Relaxed crystal structures

La3SbN2 (Cmcm), relaxed in r2SCAN:
{"group": "Cmcm", "cell": {"a": 9.617, "b": 11.639, "c": 5.943}, "sites": [["La", "4c", 0, 0.0974, 0.25], ["La", "8g", 0.2818, 0.8983, 0.25], ["Sb", "4c", 0, 0.6853, 0.25], ["N", "8e", 0.1596, 0, 0]]}

La3SbN2 (P21/m), relaxed in r2SCAN:
{"group": "P2_1/m", "cell": {"a": 7.407, "b": 6.006, "c": 7.185, "beta": 100.12}, "sites": [["La", "2e", 0.8658, 0.25, 0.0555], ["La", "2e", 0.355, 0.25, 0.2553], ["La", "2e", 0.9082, 0.25, 0.5786], ["Sb", "2e", 0.366, 0.25, 0.7333], ["N", "4f", 0.1144, 0.0042, 0.2045]]}

LaP2 (Cc), relaxed in r2SCAN:
{"group": "Cc", "cell": {"a": 12.598, "b": 14.034, "c": 8.881, "beta": 134.65}, "sites": [["La", "4a", 0, 0.0376, 0], ["La", "4a", 0.1036, 0.4572, 0.9107], ["La", "4a", 0.1766, 0.2279, 0.7529], ["La", "4a", 0.3802, 0.1919, 0.5569], ["P", "4a", 0.0639, 0.1332, 0.3556], ["P", "4a", 0.2046, 0.3794, 0.3185], ["P", "4a", 0.294, 0.1289, 0.1459], ["P", "4a", 0.3135, 0.0346, 0.9538], ["P", "4a", 0.3213, 0.3722, 0.6552], ["P", "4a", 0.3954, 0.3691, 0.105], ["P", "4a", 0.4619, 0.2443, 0.3068], ["P", "4a", 0.4652, 0.1152, 0.9607]]}

LaP2 (Cc), relaxed in r2SCANh:
{"group": "Cc", "cell": {"a": 12.59, "b": 14.014, "c": 8.874, "beta": 134.67}, "sites": [["La", "4a", 0, 0.0377, 0], ["La", "4a", 0.1034, 0.4573, 0.9108], ["La", "4a", 0.1765, 0.2278, 0.7534], ["La", "4a", 0.3804, 0.1921, 0.5574], ["P", "4a", 0.0633, 0.133, 0.3556], ["P", "4a", 0.2048, 0.3792, 0.3192], ["P", "4a", 0.2943, 0.1288, 0.1462], ["P", "4a", 0.3137, 0.0347, 0.9544], ["P", "4a", 0.321, 0.3721, 0.6554], ["P", "4a", 0.3952, 0.3688, 0.1053], ["P", "4a", 0.462, 0.2441, 0.3072], ["P", "4a", 0.4652, 0.1152, 0.9613]]}
